Relaxed structures from a DFT study of a Ga vacancy near the interface of Al2O3 on GaN(0001)

They can include metastable forms and reference structures, such as a clean host or a free molecule. Learned potentials proposed many of the starting structures, and made any amorphous part.

A periodic cell (Al104Ga149H8N150O158, charge -2, net moment 1 μB), relaxed in HSE06:
569
Lattice="11.037 11.47 0 -11.92 11.47 0 -0.3313 -0.3754 23.6772" pbc="T T T"
N -3.618 5.501 0.03
N 0.792 10.093 0.019
N -4.057 16.971 0.043
N 0.352 21.561 0.04
N 2.527 4.005 0.077
N -0.522 4.784 0.111
N -4.519 8.558 0.141
N -3.178 13.929 0.115
N 8.301 13.929 0.114
N 2.085 15.478 0.081
N -0.963 16.258 0.128
N 0.337 1.69 0.198
N 4.749 6.269 0.166
N 1.683 7.067 0.242
N 6.963 8.558 0.151
N -7.574 9.368 0.189
N 3.909 9.369 0.174
N -5.381 11.645 0.235
N 6.099 11.647 0.235
N -0.103 13.165 0.185
N 4.307 17.74 0.172
N -1.434 7.836 0.269
N -2.324 10.894 0.261
N 9.156 10.891 0.283
N 1.243 18.535 0.26
N -1.874 19.305 0.293
Ga -8.932 10.63 0.749
Ga 2.543 10.63 0.741
Ga -6.758 12.956 0.681
Ga 4.716 12.957 0.682
Ga -9.762 13.669 0.711
Ga 1.716 13.663 0.712
Ga -4.563 15.21 0.68
Ga 6.915 15.216 0.681
Ga -1.003 3.016 0.777
Ga 4.309 4.476 0.757
Ga 1.221 5.248 0.795
Ga -1.899 6.01 0.798
Ga -4.917 6.756 0.778
Ga 3.479 7.582 0.812
Ga 0.335 8.367 0.833
Ga -5.805 9.829 0.834
Ga 5.665 9.833 0.831
Ga -0.514 11.341 0.794
Ga -1.441 14.477 0.78
Ga 3.871 15.943 0.759
Ga 0.786 16.714 0.811
Ga -2.341 17.475 0.808
Ga -5.366 18.224 0.776
Ga 3.043 19.046 0.828
Ga -0.098 19.829 0.84
Ga -0.955 22.811 0.805
Ga -2.79 9.088 0.878
Ga 8.684 9.086 0.888
Ga -3.614 12.198 0.855
Ga 7.858 12.206 0.857
N 2.112 2.208 2.677
N -0.976 2.974 2.723
N 4.303 4.499 2.716
N 1.223 5.266 2.728
N -1.865 6.008 2.725
N -4.943 6.794 2.731
N 6.529 6.793 2.733
N 3.438 7.573 2.74
N 0.347 8.343 2.749
N -8.938 10.628 2.71
N 2.55 10.627 2.681
N -0.534 11.384 2.713
N -6.737 12.92 2.666
N 4.744 12.918 2.663
N 1.671 13.674 2.674
N -1.418 14.448 2.723
N -4.527 15.206 2.676
N 6.954 15.203 2.671
N 3.866 15.966 2.715
N 0.787 16.737 2.748
N -0.966 22.847 2.744
N -2.76 9.106 2.779
N 8.724 9.094 2.808
N -5.83 9.86 2.764
N 5.651 9.86 2.762
N -3.634 12.169 2.775
N 7.848 12.165 2.78
N -2.308 17.49 2.755
N 2.997 19.038 2.76
N -0.087 19.804 2.772
Ga -8.488 12.413 3.347
Ga -6.284 14.694 3.338
Ga 5.201 14.689 3.339
Ga 0.351 1.704 3.365
Ga 2.539 3.991 3.367
Ga -0.543 4.764 3.389
Ga -3.624 5.509 3.374
Ga 4.753 6.287 3.364
Ga 1.647 7.073 3.352
Ga -1.422 7.81 3.44
Ga -4.501 8.577 3.422
Ga 6.953 8.575 3.41
Ga -7.603 9.362 3.378
Ga 3.858 9.369 3.373
Ga 0.792 10.119 3.447
Ga -2.29 10.881 3.402
Ga 9.178 10.889 3.403
Ga -5.407 11.658 3.372
Ga 6.063 11.662 3.371
Ga 2.986 12.397 3.357
Ga -0.09 13.153 3.375
Ga -3.192 13.956 3.375
Ga 8.283 13.963 3.374
Ga 2.109 15.442 3.369
Ga -0.978 16.219 3.393
Ga -4.082 16.974 3.364
Ga 4.332 17.748 3.365
Ga 1.235 18.515 3.4
Ga -1.862 19.277 3.395
Ga 0.356 21.586 3.407
N 0.346 1.69 5.322
N 2.536 3.977 5.324
N -0.546 4.736 5.339
N -3.651 5.486 5.315
N 4.766 6.297 5.316
N 1.849 6.862 5.252
N -1.557 7.749 5.281
N -7.621 9.362 5.326
N 3.881 9.37 5.32
N 0.837 10.255 5.284
N -2.296 10.887 5.34
N 9.187 10.881 5.349
N -5.406 11.661 5.319
N 6.085 11.656 5.319
N -8.496 12.407 5.305
N 3.015 12.432 5.305
N -0.108 13.193 5.321
N -3.187 13.947 5.328
N 8.297 13.934 5.329
N -6.283 14.703 5.296
N 5.203 14.695 5.295
N 2.1 15.458 5.323
N -0.98 16.232 5.343
N -4.07 16.991 5.314
N 4.318 17.762 5.315
N 1.223 18.515 5.346
N -1.857 19.283 5.343
N 0.341 21.578 5.349
N -4.535 8.604 5.353
N 6.97 8.592 5.351
Ga 4.306 4.51 5.93
Ga -4.929 6.803 5.94
Ga -6.732 12.922 5.949
Ga 3.877 15.97 5.925
Ga -0.088 -0.082 5.996
Ga 2.103 2.198 5.978
Ga -0.977 2.966 5.981
Ga 1.185 5.234 6.02
Ga -1.864 6.064 5.958
Ga 6.534 6.799 5.954
Ga -8.04 7.568 5.951
Ga 3.455 7.611 5.982
Ga -2.672 9.063 5.961
Ga 8.745 9.094 5.977
Ga -5.842 9.872 5.958
Ga 5.632 9.88 5.963
Ga -8.934 10.631 5.977
Ga 2.506 10.626 5.967
Ga -0.496 11.337 5.975
Ga -3.618 12.141 5.958
Ga 7.847 12.153 5.965
Ga 4.748 12.924 5.953
Ga 1.659 13.655 5.963
Ga -1.411 14.435 5.978
Ga -4.516 15.209 5.952
Ga 6.961 15.207 5.956
Ga 0.785 16.727 5.986
Ga -2.309 17.498 5.967
Ga -0.094 19.792 5.989
N 2.098 2.197 7.94
N -0.959 2.949 7.945
N -4.067 3.736 7.908
N 4.312 4.513 7.875
N -1.877 6.009 7.919
N -4.938 6.814 7.893
N 6.545 6.814 7.899
N -8.052 7.576 7.903
N 3.44 7.576 7.914
N -2.717 9.094 7.923
N -5.851 9.886 7.909
N 5.636 9.884 7.912
N -8.946 10.63 7.926
N 2.546 10.639 7.927
N -0.515 11.382 7.946
N -3.627 12.143 7.914
N 7.854 12.139 7.92
N -6.746 12.924 7.898
N 4.74 12.925 7.903
N 1.657 13.674 7.933
N -1.403 14.43 7.942
N -4.508 15.214 7.902
N 3.872 15.983 7.872
N -2.311 17.495 7.918
N -0.093 19.784 7.944
N -3.153 20.562 7.928
N 1.218 5.246 7.973
N -11.993 11.375 7.953
N 0.776 16.733 7.96
N 0.363 8.299 8.106
Ga -2.742 2.457 8.539
Ga 2.569 3.98 8.547
Ga -3.627 5.533 8.549
Ga -6.703 6.301 8.482
Ga 4.767 6.304 8.493
Ga -1.367 7.798 8.534
Ga -4.486 8.62 8.499
Ga 6.976 8.619 8.514
Ga -7.611 9.365 8.537
Ga 3.852 9.373 8.543
Ga -5.402 11.673 8.547
Ga -3.18 13.921 8.531
Ga -6.286 14.708 8.502
Ga 5.194 14.706 8.505
Ga 2.131 15.445 8.535
Ga 0.348 1.673 8.629
Ga -0.58 4.759 8.58
Ga 1.654 7.079 8.562
Ga 0.785 10.043 8.564
Ga -10.686 10.085 8.612
Ga -2.27 10.87 8.56
Ga 9.194 10.882 8.577
Ga 6.068 11.675 8.556
Ga -8.495 12.403 8.584
Ga 2.979 12.396 8.577
Ga -0.091 13.129 8.613
Ga -1.014 16.218 8.574
Ga -4.076 16.999 8.555
Ga 1.239 18.525 8.571
Ga -1.853 19.26 8.583
N -6.696 6.322 10.41
N 4.791 6.319 10.419
N -4.493 8.67 10.44
N 6.993 8.669 10.449
N -6.288 14.729 10.431
N 5.189 14.728 10.435
N -2.738 2.457 10.479
N 2.603 3.969 10.511
N -3.669 5.531 10.52
N -1.431 7.744 10.548
N -7.627 9.379 10.481
N 3.858 9.378 10.49
N -2.26 10.89 10.522
N 9.22 10.887 10.526
N -5.431 11.721 10.498
N 6.048 11.722 10.509
N -8.52 12.397 10.542
N 2.962 12.404 10.542
N -3.18 13.933 10.471
N 2.159 15.451 10.503
N -4.101 17.005 10.52
N -1.847 19.226 10.539
N 0.347 1.637 10.631
N -0.602 4.742 10.561
N 1.723 7.008 10.596
N -10.673 10.021 10.58
N 0.813 10.044 10.592
N -0.096 13.116 10.623
N -1.043 16.22 10.552
N 1.258 18.502 10.56
Ga -4.088 3.724 11.047
Ga 1.226 5.217 11.008
Ga -5.841 9.923 11.048
Ga -4.527 15.19 11.046
Ga 0.783 16.687 10.998
Ga -1.005 2.935 11.139
Ga 4.375 4.559 11.07
Ga -4.961 6.877 11.056
Ga 6.516 6.872 11.066
Ga -7.984 7.588 11.078
Ga 3.49 7.587 11.088
Ga -2.697 9.105 11.074
Ga 8.775 9.111 11.087
Ga 5.63 9.924 11.057
Ga -1.444 14.4 11.129
Ga 3.935 16.031 11.066
Ga 2.124 2.215 11.207
Ga 0.34 8.239 11.178
Ga -8.936 10.616 11.207
Ga 2.533 10.619 11.206
Ga -3.631 12.142 11.155
Ga 7.84 12.147 11.166
Ga -6.766 12.992 11.159
Ga 4.703 12.997 11.166
Ga 1.68 13.686 11.193
Ga -0.099 19.708 11.247
Ga -1.947 6.03 11.263
Ga -11.986 11.274 11.291
Ga -0.502 11.27 11.282
Ga -2.383 17.491 11.265
H -3.606 12.137 12.698
H 7.891 12.107 12.707
O 1.092 5.021 12.844
O -4.894 7.393 12.827
O 6.6 7.385 12.833
O 0.649 16.504 12.833
O -7.596 7.513 12.883
O 3.905 7.51 12.891
O -2.41 8.98 12.922
O -6.143 9.996 12.87
O 5.351 9.989 12.881
O -7.107 13.397 12.935
O 4.357 13.417 12.944
O 6.871 14.846 12.876
O -4.606 14.853 12.875
O -7.17 16.24 12.928
O 4.315 16.249 12.921
O -2.836 20.436 12.919
O 1.399 13.937 13.042
O 1.835 2.455 13.054
O -1.09 3.001 13.085
O -2.459 6.135 13.14
O -0.25 10.73 13.103
O -8.918 10.845 13.1
O 2.571 10.851 13.109
O -1.527 14.48 13.076
O -2.878 17.609 13.134
O -0.682 22.18 13.092
O 0.217 7.863 13.161
O -0.212 19.329 13.165
Al -3.332 7.681 13.648
Al -6.323 14.773 13.739
Al 5.159 14.784 13.742
Al -3.765 19.146 13.659
Al 0.5 3.591 13.788
Al -6.176 8.383 13.795
Al 5.31 8.373 13.801
Al 0.069 15.057 13.778
Al -2.76 2.907 13.884
Al 4.024 6.076 13.917
Al 0.825 6.387 13.921
Al -7.303 10.889 13.928
Al 4.18 10.872 13.935
Al -3.197 14.372 13.875
Al 3.587 17.549 13.912
Al 0.391 17.849 13.934
Al -0.899 9.212 14.035
Al -1.344 20.68 14.06
Al -10.348 11.146 14.307
Al 1.131 11.149 14.303
Al -9.099 13.876 14.545
Al 2.397 13.881 14.527
O -0.3 5.246 14.827
O 2.419 6.209 14.756
O -4.51 8.62 14.848
O -3.27 12.804 14.75
O 8.203 12.805 14.752
O -0.736 16.715 14.827
O 1.984 17.675 14.754
Al -2.153 5.744 14.91
O 6.975 8.615 14.852
Al -2.583 17.208 14.911
O -7.221 9.421 14.968
O 4.265 9.408 14.977
O -6.401 11.941 15.011
O 5.078 11.936 15.011
O -7.807 15.047 15.01
O 3.676 15.065 15.009
O -6.396 6.867 15.056
O 5.09 6.852 15.06
O -1.848 7.623 15.108
O -2.278 19.095 15.105
O 0.405 0.788 15.166
O -2.511 4.022 15.183
O 0.722 9.647 15.24
O -2.025 10.249 15.215
O 9.444 10.247 15.21
O -8.897 12.23 15.24
O 2.586 12.243 15.246
O -0.025 12.269 15.168
O -5.274 14.447 15.225
O 6.205 14.448 15.228
O -2.952 15.49 15.175
O 0.267 21.106 15.238
O 1.334 3.151 15.366
Al -1.773 11.975 15.355
Al 9.693 11.973 15.361
O 0.906 14.629 15.355
Al -4.904 12.641 15.58
Al 6.569 12.643 15.582
O -3.962 5.938 15.675
O -4.39 17.411 15.669
Al -3.505 9.635 15.927
Al 7.967 9.635 15.935
Al -4.977 7.327 16.118
Al 6.502 7.32 16.121
Al -4.02 4.22 16.296
Al -4.457 15.688 16.287
Al 2.41 6.482 16.508
O -4.227 11.086 16.537
O 7.255 11.089 16.544
Al -7.43 12.311 16.499
Al 4.044 12.312 16.498
Al 1.98 17.961 16.503
Al 0.613 1.962 16.633
Al -0.175 5.05 16.624
Al 0.184 13.444 16.628
Al -0.6 16.533 16.626
Al 4.064 9.149 16.662
Al -7.409 9.157 16.654
Al -7.571 15.423 16.733
Al 3.903 15.428 16.735
O -1.16 1.427 16.84
O -8.897 8.219 16.837
O 2.573 8.211 16.845
O -1.593 12.914 16.829
O 0.749 6.456 16.929
Al 0.976 9.119 16.89
O 0.309 17.96 16.902
Al 0.532 20.57 16.889
O -1.756 5.824 16.964
Al -1.863 7.609 17.015
O -2.188 17.294 16.961
Al -2.303 19.077 17.02
O -3.51 8.28 17.08
O 7.971 8.277 17.082
O -5.773 12.897 17.198
O 5.703 12.897 17.199
O 5.326 8.049 17.349
O -6.155 8.055 17.347
O -8.101 13.834 17.305
O 3.377 13.839 17.305
O 3.241 5.215 17.411
O -0.706 8.892 17.439
O -5.994 15.98 17.378
O 5.478 15.981 17.382
O 2.79 16.689 17.412
O -1.153 20.367 17.439
O -0.04 3.538 17.507
O -7.508 10.75 17.456
O 3.972 10.748 17.455
O -0.458 15.024 17.506
O -2.974 3.815 17.775
O -3.411 15.289 17.77
Al -1.908 2.46 18.022
Al -2.354 13.928 18.017
Al -4.769 11.823 18.059
Al 6.708 11.83 18.065
O -10.435 12.854 18.114
O 1.045 12.865 18.12
O -9.933 9.853 18.476
O 1.554 9.863 18.474
Al -2.418 5.357 18.697
O -3.424 12.651 18.737
O 8.054 12.652 18.748
Al -2.855 16.824 18.696
O -1.783 7.22 19.001
Al -8.598 13.8 18.998
Al 2.879 13.804 18.998
O -2.223 18.687 19
Al -6.416 7.682 19.062
Al 5.069 7.681 19.066
Al -1.211 9.299 19.121
Al -1.651 20.773 19.121
O -5.576 10.793 19.24
O 5.905 10.795 19.243
Al -10.395 11.45 19.206
Al 1.083 11.455 19.207
Al -6.023 16.111 19.205
Al 5.451 16.114 19.209
O 2.135 3.677 19.341
O -2.804 10.12 19.348
O -0.638 11.017 19.314
O 1.693 15.152 19.348
O -1.079 22.487 19.322
Al 0.308 3.465 19.382
O -0.769 4.957 19.442
Al 2.931 5.321 19.371
O -6.835 6.016 19.416
O 4.652 6.013 19.419
O -7.742 8.815 19.418
O 3.743 8.815 19.415
O 8.678 10.118 19.361
Al -7.395 10.652 19.353
Al 4.084 10.655 19.351
Al -0.131 14.936 19.38
O -1.209 16.43 19.445
Al 2.485 16.795 19.376
O -0.92 2.194 19.507
O 1.681 6.643 19.466
O -1.364 13.669 19.499
O 1.23 18.117 19.464
Al 1.939 8.449 19.646
O -8.533 12.073 19.594
O 2.951 12.078 19.592
O -3.942 5.205 19.707
Al -2.066 11.972 19.672
Al 9.412 11.972 19.681
O -7.106 14.749 19.684
O 4.371 14.75 19.686
O -4.379 16.673 19.708
Al 1.493 19.92 19.655
Al -0.194 6.663 19.804
Al -0.642 18.134 19.816
O -4.994 8.101 19.936
O 6.492 8.103 19.941
Al -4.371 9.687 19.862
Al 7.108 9.693 19.871
O 0.116 8.497 20.07
O -0.334 19.969 20.083
O -10.342 11.19 21.137
O 1.139 11.195 21.128
O 0.54 3.629 21.303
O 3.055 5.128 21.298
O -7.509 10.622 21.318
O 3.973 10.625 21.312
O 0.096 15.1 21.308
O 2.606 16.607 21.303
O -2.612 12.102 21.4
O 8.869 12.099 21.412
O -5.185 13.577 21.351
O 6.291 13.573 21.351
O -0.702 6.316 21.542
O -9.445 8.657 21.471
O 2.039 8.66 21.46
O -8.519 13.754 21.539
O 2.957 13.759 21.538
O -6.11 16.251 21.533
O 5.362 16.253 21.529
O -2.516 3.858 21.58
O -4.242 9.759 21.627
O 7.24 9.759 21.638
Al -6.677 14.421 21.574
Al 4.8 14.421 21.575
O -2.954 15.33 21.589
O -1.145 17.786 21.555
Al -3.876 5.134 21.661
O -3.463 6.925 21.716
O -6.658 7.645 21.739
O 4.827 7.644 21.737
O -1.456 9.265 21.714
Al -8.76 11.925 21.682
Al 2.719 11.929 21.679
Al -4.314 16.602 21.661
O -3.901 18.394 21.727
O -1.895 20.733 21.743
Al 0.476 9.599 21.763
Al 0.032 21.067 21.772
Al 2.236 3.644 21.87
Al -0.871 4.52 21.913
Al -4.852 8.071 21.891
Al 6.629 8.07 21.895
Al -3.573 13.607 21.91
Al 7.903 13.61 21.91
Al 1.793 15.117 21.873
Al -1.31 15.989 21.926
Al 4.479 5.898 21.986
Al -7.82 9.007 22.015
Al 3.661 9.009 22.004
Al 4.034 17.37 21.992
Al -1.852 7.527 22.129
Al -2.717 10.478 22.129
Al 8.762 10.478 22.145
Al -2.293 18.996 22.147
H -0.453 12.776 22.844
H -0.016 1.295 22.857
H 1.346 6.719 22.902
H -5.675 11.238 22.895
H 5.803 11.242 22.894
H 0.91 18.185 22.92
N 2.652 11.987 23.643
N -8.828 11.985 23.653
N -6.663 14.341 23.653
N 4.816 14.341 23.65
